Relaxed point defects in MgAl2Se2S2 (R-3m)

Each is one defect in a periodic cell, named by the atoms that it adds and removes. Nearby atoms may have rearranged, and its site needn't be the most stable one. Unless it was free, the lattice is the bulk crystal's, which may come from another functional.

Al in place of one Se atom (Al15Mg7S14Se13, charge +1), loosely relaxed in r2SCAN+rVV10:
49
Lattice="-9.4986 -3.2904 0 -7.5989 6.5808 0 -1.8997 -1.0968 -12.554" pbc="T T T"
Mg -9.483 -1.021 -12.532
Mg -15.208 2.337 -12.476
S -9.478 -3.152 -11.178
S -15.177 0.105 -11.163
S -3.856 0.157 -11.221
S -13.295 3.456 -11.159
S -9.505 3.547 -11.081
S -11.24 0.215 -10.979
S -7.843 0.262 -10.895
Al -9.567 1.607 -10.028
Al -3.815 -0.362 -9.049
Al -15.242 -0.138 -8.986
Al -16.941 2.983 -8.999
Al -13.179 3.16 -8.995
Al -9.376 4.617 -8.984
Al -11.51 -0.256 -8.801
Al -7.65 -0.142 -8.698
Se -11.212 2.048 -8.05
Se -7.833 2.269 -8.032
Se -13.397 -1.39 -7.923
Se -14.987 2.023 -7.882
Se -9.564 -1.369 -7.826
Se -5.758 -1.259 -7.828
Se -9.503 -3.172 -4.574
Se -11.431 0.112 -4.556
Se -3.816 0.09 -4.572
Se -7.598 0.132 -4.495
Se -13.296 3.405 -4.534
Se -9.501 3.371 -4.521
Se -5.744 3.387 -4.526
Al -9.526 -0.983 -3.493
Al -15.212 2.304 -3.493
Al -11.421 2.29 -3.455
Al -3.831 2.281 -3.504
Al -9.506 5.588 -3.522
Al -5.7 -0.992 -3.444
Al -7.618 2.308 -3.378
S -9.433 5.636 -1.358
S -9.533 -0.86 -1.318
S -5.662 -0.946 -1.268
S -11.43 2.299 -1.278
S -3.888 2.285 -1.326
S -15.216 2.406 -1.326
S -7.61 2.356 -1.182
Mg -9.504 -3.011 -0.055
Mg -3.702 0.096 -0.058
Mg -9.605 3.507 -0.066
Mg -11.517 0.089 -0.046
Mg -5.648 3.562 -0.05

Al in place of one Se atom (Al15Mg7S14Se13, charge +3), relaxed in r2SCAN+rVV10:
49
Lattice="-9.4986 -3.2904 0 -7.5989 6.5808 0 -1.8997 -1.0968 -12.554" pbc="T T T"
Mg -5.734 -1.073 -12.495
S -9.557 -3.321 -11.297
S -15.216 0.001 -11.255
S -9.499 3.356 -11.265
S -11.394 0 -11.232
S -3.743 -0.004 -11.175
S -13.348 3.303 -11.182
S -7.635 0.006 -11.132
Al -8.913 -2.964 -9.334
Al -9.442 2.792 -9.25
Al -11.398 -0.068 -9.086
Al -15.183 0.075 -9.111
Al -4.018 0.171 -9.086
Al -7.555 0.04 -8.975
Al -13.179 3.294 -9.044
Se -15.143 2.237 -7.955
Se -9.484 -1.111 -7.94
Se -5.661 -1.096 -7.892
Se -13.302 -1.043 -7.917
Se -11.318 2.151 -7.943
Se -7.557 2.256 -7.915
Al -9.849 5.486 -6.503
Se -9.607 -3.327 -4.602
Se -11.435 0.026 -4.645
Se -7.629 -0.008 -4.625
Se -5.697 3.249 -4.647
Se -13.358 3.288 -4.645
Se -9.531 3.374 -4.571
Se -3.779 -0.049 -4.522
Al -9.557 -1.062 -3.552
Al -15.23 2.138 -3.572
Al -5.799 -1.158 -3.496
Al -11.49 2.197 -3.532
Al -7.562 2.164 -3.524
Al -3.794 2.246 -3.499
Al -9.508 5.48 -3.331
S -9.534 -1.087 -1.393
S -15.232 2.197 -1.416
S -11.409 2.207 -1.378
S -7.628 2.211 -1.367
S -5.699 -1.078 -1.344
S -3.809 2.17 -1.34
S -9.548 5.483 -1.211
Mg -9.513 -3.262 -0.143
Mg -7.619 0.004 -0.078
Mg -13.315 3.281 -0.082
Mg -5.71 3.299 -0.069
Mg -11.409 0.016 -0.037
Mg -9.535 3.272 -0.001

Al in place of one Se atom (Al15Mg7S14Se13, charge +5), loosely relaxed in r2SCAN+rVV10:
49
Lattice="-9.4986 -3.2904 0 -7.5989 6.5808 0 -1.8997 -1.0968 -12.554" pbc="T T T"
Mg -9.729 -1.372 -12.547
S -9.515 2.966 -11.393
S -11.532 -0.173 -11.146
S -17.093 2.766 -11.147
S -13.457 3.216 -11.068
S -15.208 -0.704 -10.814
S -7.824 -0.476 -10.849
S -3.643 -0.566 -10.731
Al -7.877 -2.693 -10.259
Al -4.506 1.112 -9.497
Al -12.417 4.479 -9.519
Al -9.399 3.201 -9.28
Al -11.569 0.45 -9.052
Al -15.27 0.506 -8.882
Al -7.683 0.38 -8.769
Se -11.37 2.792 -8.086
Se -15.15 2.925 -8.03
Se -5.628 -0.441 -7.901
Se -13.35 -0.531 -7.796
Se -7.654 2.714 -7.804
Se -9.692 -0.269 -7.545
Al -8.936 -2.318 -6.623
Se -13.352 3.03 -4.675
Se -9.635 2.992 -4.667
Se -9.62 -3.491 -4.561
Se -7.763 -0.412 -4.62
Se -3.932 -0.246 -4.604
Se -5.777 2.944 -4.646
Se -11.537 -0.293 -4.468
Al -15.205 1.858 -3.677
Al -7.729 1.939 -3.614
Al -9.767 5.117 -3.552
Al -5.803 -1.396 -3.544
Al -11.513 1.93 -3.523
Al -9.655 -1.301 -3.357
Al -3.932 1.884 -3.416
S -15.345 1.898 -1.512
S -5.857 -1.168 -1.373
S -7.721 1.827 -1.437
S -9.554 5.221 -1.391
S -11.582 2.116 -1.334
S -9.699 -1.365 -1.193
S -3.853 1.961 -1.207
Mg -13.6 3.189 -0.419
Mg -5.855 3.021 -0.285
Mg -3.832 -0.272 -0.172
Mg -9.542 2.981 -0.169
Mg -11.495 -0.002 -0.127
Mg -7.641 6.281 -0.125

Al in place of one Se atom (Al15Mg7S14Se13, charge -3), relaxed in r2SCAN+rVV10:
49
Lattice="-9.4986 -3.2904 0 -7.5989 6.5808 0 -1.8997 -1.0968 -12.554" pbc="T T T"
Mg -13.3 -1.115 -12.5
Mg -9.513 -1.123 -12.496
Mg -5.678 -1.096 -12.544
Mg -15.223 2.199 -12.493
Mg -11.385 2.213 -12.531
Mg -7.621 2.208 -12.495
Mg -9.508 5.481 -12.492
S -7.598 -0.001 -11.27
S -13.291 3.296 -11.257
S -9.502 -3.287 -11.225
S -15.201 0.009 -11.235
S -11.407 0.006 -11.245
S -3.816 -0.003 -11.248
S -9.512 3.29 -11.234
Al -7.598 0.034 -9.074
Al -9.855 -3.437 -8.991
Al -3.462 -0.152 -9.01
Al -11.416 0.021 -9.041
Al -15.206 0.064 -9.032
Al -13.282 3.316 -9.05
Al -9.484 3.712 -8.995
Se -13.334 -1.077 -8.064
Se -5.718 -1.071 -8.078
Se -9.493 -1.048 -8.068
Se -11.391 2.199 -8.066
Se -7.597 2.209 -8.07
Se -15.205 2.267 -8.065
Al -9.518 5.527 -7.292
Se -9.437 -3.295 -4.621
Se -11.399 -0.041 -4.605
Se -7.596 -0.024 -4.617
Se -3.832 -0.007 -4.635
Se -9.488 3.21 -4.623
Se -13.263 3.263 -4.596
Se -5.698 3.286 -4.605
Al -9.492 5.454 -3.633
Al -9.484 -1.128 -3.514
Al -5.704 -1.111 -3.504
Al -11.379 2.141 -3.498
Al -15.171 2.191 -3.499
Al -7.592 2.159 -3.51
Al -3.823 2.165 -3.51
S -9.502 5.477 -1.463
S -9.506 -1.096 -1.368
S -5.715 -1.111 -1.353
S -15.197 2.181 -1.352
S -7.593 2.174 -1.36
S -3.808 2.203 -1.36
S -11.407 2.184 -1.348

Al in place of one Se atom (Al15Mg7S14Se13, charge +2, atomic moments summing to 0.4 μB), loosely relaxed in r2SCAN+rVV10:
49
Lattice="-9.4986 -3.2904 0 -7.5989 6.5808 0 -1.8997 -1.0968 -12.554" pbc="T T T"
Mg -9.494 -1.034 -12.548
Mg -15.206 2.308 -12.485
S -15.167 0.075 -11.16
S -3.818 0.118 -11.201
S -13.312 3.439 -11.166
S -9.515 -3.198 -11.144
S -9.519 3.528 -11.103
S -11.26 0.195 -10.969
S -7.853 0.257 -10.886
Al -9.59 1.583 -10.062
Al -9.346 -3.439 -8.979
Al -3.808 -0.218 -9.038
Al -15.24 -0.115 -8.99
Al -13.211 3.169 -9.008
Al -9.346 4.519 -9.042
Al -11.507 -0.199 -8.785
Al -7.611 -0.095 -8.698
Se -11.211 2.114 -8.049
Se -7.822 2.31 -8.013
Se -13.385 -1.326 -7.872
Se -15.06 2.058 -7.881
Se -9.552 -1.289 -7.779
Se -5.688 -1.225 -7.84
Se -9.5 -3.18 -4.566
Se -11.432 0.096 -4.555
Se -3.819 0.077 -4.556
Se -7.596 0.127 -4.485
Se -13.3 3.4 -4.531
Se -9.494 3.362 -4.521
Se -5.735 3.378 -4.507
Al -9.525 -0.989 -3.495
Al -15.209 2.297 -3.49
Al -11.419 2.281 -3.473
Al -3.824 2.266 -3.493
Al -9.504 5.576 -3.53
Al -5.706 -1.003 -3.433
Al -7.616 2.302 -3.373
S -9.444 5.616 -1.357
S -9.53 -0.876 -1.311
S -11.448 2.275 -1.292
S -3.864 2.25 -1.308
S -15.207 2.386 -1.316
S -5.68 -0.969 -1.249
S -7.612 2.342 -1.169
Mg -9.508 -3.045 -0.126
Mg -11.501 0.081 -0.059
Mg -3.709 0.064 -0.07
Mg -9.636 3.479 -0.114
Mg -5.626 3.527 -0.082

Al in place of one Se atom (Al15Mg7S14Se13, charge +4, atomic moments summing to 0.5 μB), loosely relaxed in r2SCAN+rVV10:
49
Lattice="-9.4986 -3.2904 0 -7.5989 6.5808 0 -1.8997 -1.0968 -12.554" pbc="T T T"
Mg -9.748 -1.371 -12.544
S -9.504 2.989 -11.333
S -11.566 -0.165 -11.159
S -17.133 2.866 -11.241
S -13.45 3.232 -11.16
S -7.805 -0.512 -10.878
S -5.713 2.48 -10.828
S -3.598 -0.629 -10.68
Al -7.871 -2.754 -10.277
Al -4.532 1.002 -9.483
Al -12.422 4.4 -9.537
Al -9.427 3.095 -9.207
Al -11.582 0.352 -9.036
Al -15.259 0.384 -8.897
Al -7.733 0.307 -8.783
Se -15.143 2.699 -8.16
Se -11.429 2.711 -8.078
Se -5.688 -0.558 -7.911
Se -13.356 -0.678 -7.794
Se -7.645 2.603 -7.793
Se -9.712 -0.439 -7.666
Al -8.515 -2.282 -6.594
Se -13.394 3.114 -4.65
Se -9.637 -3.451 -4.553
Se -7.767 -0.209 -4.573
Se -3.914 -0.17 -4.609
Se -5.8 3.03 -4.6
Se -9.625 3.075 -4.613
Se -11.546 -0.204 -4.492
Al -5.824 -1.276 -3.585
Al -15.26 1.948 -3.637
Al -11.526 2.01 -3.525
Al -7.732 2.023 -3.511
Al -9.722 5.223 -3.534
Al -9.652 -1.245 -3.415
Al -3.93 1.966 -3.438
S -15.341 1.873 -1.467
S -5.872 -1.123 -1.412
S -9.563 5.238 -1.361
S -7.718 1.888 -1.34
S -11.591 2.137 -1.329
S -9.708 -1.347 -1.244
S -3.85 1.975 -1.226
Mg -13.616 3.241 -0.47
Mg -3.861 -0.265 -0.214
Mg -11.491 -0.002 -0.152
Mg -5.82 3.007 -0.172
Mg -9.565 3.017 -0.112
Mg -7.645 6.295 -0.137

Al in place of one Se atom (Al15Mg7S14Se13, charge -2, atomic moments summing to 0.4 μB), loosely relaxed in r2SCAN+rVV10:
49
Lattice="-9.4986 -3.2904 0 -7.5989 6.5808 0 -1.8997 -1.0968 -12.554" pbc="T T T"
Mg -11.397 2.211 -12.55
Mg -13.295 -1.104 -12.505
Mg -9.506 -1.104 -12.504
Mg -5.687 -1.093 -12.542
Mg -1.897 -1.096 -12.527
Mg -15.21 2.197 -12.512
Mg -7.602 2.206 -12.531
S -7.6 0.018 -11.26
S -9.505 3.295 -11.283
S -9.482 -3.291 -11.22
S -15.193 0.004 -11.23
S -11.403 0.018 -11.239
S -3.808 -0.01 -11.234
S -13.296 3.301 -11.246
Al -7.662 0.061 -9.075
Al -13.283 3.304 -9.054
Al -9.507 3.792 -9.113
Al -9.654 -3.534 -9.007
Al -3.656 -0.263 -9.021
Al -15.184 -0.014 -9.038
Al -11.408 0.016 -9.046
Se -13.294 -1.152 -8.055
Se -9.509 -1.11 -8.066
Se -11.359 2.243 -8.072
Se -7.664 2.275 -8.072
Se -5.799 -1.077 -8.036
Se -15.129 2.181 -8.012
Al -9.511 5.642 -7.302
Se -9.453 -3.297 -4.588
Se -11.393 -0.028 -4.602
Se -7.598 -0.021 -4.612
Se -3.832 -0.005 -4.605
Se -9.494 3.249 -4.612
Se -13.274 3.275 -4.606
Se -5.692 3.279 -4.608
Al -9.502 5.466 -3.572
Al -9.489 -1.115 -3.502
Al -5.712 -1.115 -3.496
Al -15.167 2.179 -3.506
Al -11.393 2.159 -3.505
Al -7.592 2.167 -3.518
Al -3.81 2.176 -3.506
S -15.183 2.187 -1.358
S -11.403 2.188 -1.352
S -7.598 2.183 -1.368
S -3.795 2.201 -1.354
S -9.507 5.487 -1.415
S -9.501 -1.093 -1.35
S -5.714 -1.102 -1.344

Al in place of one Mg atom (Al33Mg15S32Se32, charge +1), relaxed in r2SCAN+rVV10:
112
Lattice="-15.1977 0 0 -7.5989 -13.1616 0 -7.5989 4.3872 12.554" pbc="T T T"
S -20.996 -12.123 1.284
S -17.111 -12.061 1.341
S -13.289 -12.06 1.341
S -9.403 -12.122 1.284
S -19 -8.787 1.34
S -15.2 -8.774 1.343
S -11.398 -8.787 1.34
S -7.599 -8.786 1.323
S -17.089 -5.475 1.339
S -13.31 -5.476 1.34
S -9.505 -5.487 1.333
S -5.696 -5.487 1.333
S -11.411 -2.19 1.323
S -7.601 -2.188 1.334
S -3.792 -2.186 1.323
S -15.2 -2.079 1.283
Al -22.798 -8.771 3.486
Al -18.988 -8.771 3.502
Al -15.199 -8.77 3.505
Al -11.41 -8.77 3.502
Al -20.896 -5.479 3.496
Al -17.094 -5.487 3.501
Al -13.305 -5.487 3.502
Al -9.502 -5.48 3.495
Al -18.998 -2.186 3.485
Al -15.2 -2.164 3.476
Al -11.4 -2.188 3.486
Al -7.6 -2.185 3.496
Al -17.077 1.09 3.476
Al -13.321 1.089 3.476
Al -9.495 1.109 3.503
Al -5.705 1.11 3.503
Se -20.897 -9.885 4.557
Se -17.096 -9.867 4.596
Se -13.301 -9.866 4.596
Se -9.5 -9.884 4.557
Se -18.997 -6.577 4.584
Se -15.199 -6.578 4.594
Se -11.401 -6.576 4.585
Se -7.6 -6.584 4.575
Se -17.084 -3.276 4.556
Se -13.315 -3.276 4.556
Se -9.506 -3.281 4.576
Se -5.694 -3.28 4.575
Se -15.199 0.004 4.586
Se -11.415 0.014 4.558
Se -7.6 0.007 4.588
Se -3.785 0.015 4.558
Se -26.613 -8.795 7.991
Se -22.798 -8.783 7.962
Se -18.983 -8.794 7.991
Se -15.199 -8.785 7.955
Se -24.705 -5.494 7.974
Se -20.891 -5.494 7.975
Se -17.081 -5.5 7.991
Se -13.316 -5.501 7.99
Se -22.799 -2.193 7.97
Se -18.997 -2.201 7.963
Se -15.198 -2.198 7.954
Se -11.401 -2.2 7.963
Se -20.899 1.106 7.986
Se -17.1 1.087 7.955
Se -13.3 1.087 7.954
Se -9.5 1.106 7.987
Al -24.692 -9.888 9.047
Al -20.904 -9.888 9.047
Al -17.093 -3.29 9.046
Al -13.304 -3.29 9.046
Al -18.992 -0.009 9.046
Al -15.199 -0.007 9.044
Al -11.407 -0.008 9.046
Al -17.074 -9.867 9.069
Al -13.324 -9.868 9.068
Al -22.798 -6.591 9.053
Al -18.996 -6.59 9.061
Al -15.198 -6.619 9.069
Al -11.402 -6.591 9.061
Al -20.897 -3.295 9.053
Al -9.501 -3.295 9.053
Al -7.601 -0.008 9.059
S -26.606 -6.59 11.224
S -22.798 -6.587 11.215
S -18.988 -6.586 11.224
S -24.702 -3.289 11.215
S -20.894 -3.288 11.215
S -17.089 -3.301 11.208
S -13.309 -3.302 11.208
S -22.8 0.009 11.222
S -19.002 0.011 11.208
S -15.199 -0.002 11.206
S -11.397 0.01 11.208
S -17.11 3.284 11.209
S -13.287 3.285 11.209
S -15.198 -6.699 11.264
S -20.998 3.345 11.262
S -9.401 3.346 11.262
Mg -20.892 1.08 12.55
Al -7.6 4.385 12.55
Mg -19.016 -8.772 12.55
Mg -24.692 -5.482 12.551
Mg -20.903 -5.481 12.551
Mg -17.106 -5.469 12.553
Mg -13.288 -5.472 12.551
Mg -22.799 -2.2 12.551
Mg -18.999 -2.195 12.552
Mg -15.199 -2.189 12.552
Mg -11.4 -2.195 12.552
Mg -17.094 1.092 12.552
Mg -13.305 1.093 12.552
Mg -9.511 1.082 12.551
Mg -18.981 4.384 12.552
Mg -15.199 4.387 12.552

Mg in place of one Al atom (Al31Mg17S32Se32, charge -1), relaxed in r2SCAN+rVV10:
112
Lattice="-15.1977 0 0 -7.5989 -13.1616 0 -7.5989 4.3872 12.554" pbc="T T T"
S -20.895 -12.07 1.336
S -17.093 -12.07 1.338
S -13.302 -12.071 1.338
S -9.5 -12.071 1.337
S -18.994 -8.778 1.338
S -15.197 -8.781 1.341
S -11.4 -8.779 1.338
S -7.598 -8.762 1.328
S -17.097 -5.494 1.338
S -13.295 -5.495 1.338
S -15.197 -2.202 1.337
S -11.382 -2.209 1.328
S -3.815 -2.209 1.329
S -9.518 -5.503 1.368
S -5.678 -5.502 1.368
S -7.599 -2.176 1.368
Al -22.795 -8.766 3.486
Al -18.997 -8.772 3.497
Al -15.196 -8.776 3.501
Al -11.395 -8.772 3.497
Al -20.888 -5.489 3.518
Al -17.1 -5.485 3.497
Al -13.293 -5.486 3.497
Al -9.505 -5.49 3.518
Al -19.005 -2.2 3.487
Al -15.196 -2.197 3.497
Al -11.389 -2.2 3.486
Al -7.599 -2.186 3.519
Al -17.098 1.096 3.497
Al -13.295 1.096 3.496
Al -9.495 1.092 3.497
Al -5.701 1.092 3.497
Se -20.899 -9.869 4.575
Se -17.098 -9.874 4.582
Se -13.295 -9.874 4.582
Se -9.493 -9.869 4.575
Se -18.985 -6.588 4.601
Se -15.197 -6.58 4.582
Se -11.408 -6.589 4.601
Se -7.597 -6.581 4.596
Se -17.101 -3.29 4.575
Se -13.292 -3.291 4.575
Se -9.497 -3.292 4.597
Se -5.7 -3.291 4.597
Se -15.197 -0.001 4.58
Se -11.395 -0.007 4.574
Se -7.598 0.011 4.602
Se -3.801 -0.006 4.575
Se -15.197 -2.349 7.874
Se -17.216 1.152 7.877
Se -13.178 1.151 7.877
Se -26.609 -8.769 7.97
Se -22.797 -8.8 7.986
Se -18.985 -8.769 7.974
Se -15.197 -8.788 7.979
Se -24.696 -5.498 7.981
Se -20.897 -5.499 7.98
Se -17.107 -5.519 7.971
Se -13.287 -5.517 7.973
Se -22.795 -2.207 7.981
Se -18.989 -2.203 7.987
Se -11.405 -2.201 7.986
Se -20.918 1.083 7.973
Se -9.475 1.085 7.971
Al -24.722 -9.914 9.035
Al -20.873 -9.915 9.036
Al -15.197 -6.591 9.05
Al -17.06 -3.312 9.035
Al -13.333 -3.309 9.035
Al -18.983 0.022 9.035
Mg -15.197 -0.017 8.972
Al -11.409 0.023 9.036
Al -17.1 -9.887 9.05
Al -13.294 -9.886 9.05
Al -22.797 -6.607 9.057
Al -18.992 -6.597 9.064
Al -11.403 -6.598 9.064
Al -20.887 -3.3 9.057
Al -9.507 -3.298 9.057
Al -7.599 -0.009 9.064
S -26.595 -6.588 11.227
S -22.796 -6.588 11.22
S -18.996 -6.589 11.227
S -15.196 -6.592 11.214
S -24.694 -3.299 11.22
S -20.897 -3.3 11.22
S -17.096 -3.302 11.203
S -13.296 -3.302 11.203
S -22.796 -0.009 11.227
S -18.999 -0.007 11.204
S -11.394 -0.006 11.204
S -20.9 3.284 11.214
S -17.1 3.284 11.204
S -13.295 3.285 11.204
S -9.495 3.285 11.214
S -15.197 -0.006 11.285
Mg -17.093 -5.481 12.545
Mg -13.3 -5.48 12.545
Mg -18.986 -2.196 12.538
Mg -15.196 -2.15 12.531
Mg -11.407 -2.195 12.538
Mg -20.885 1.086 12.545
Mg -17.054 1.064 12.532
Mg -13.341 1.065 12.533
Mg -9.509 1.087 12.546
Mg -18.989 4.372 12.545
Mg -15.198 4.368 12.538
Mg -11.406 4.372 12.546
Mg -24.696 -5.491 12.552
Mg -20.896 -5.492 12.552
Mg -22.795 -2.2 12.552
Mg -22.796 4.38 12.551
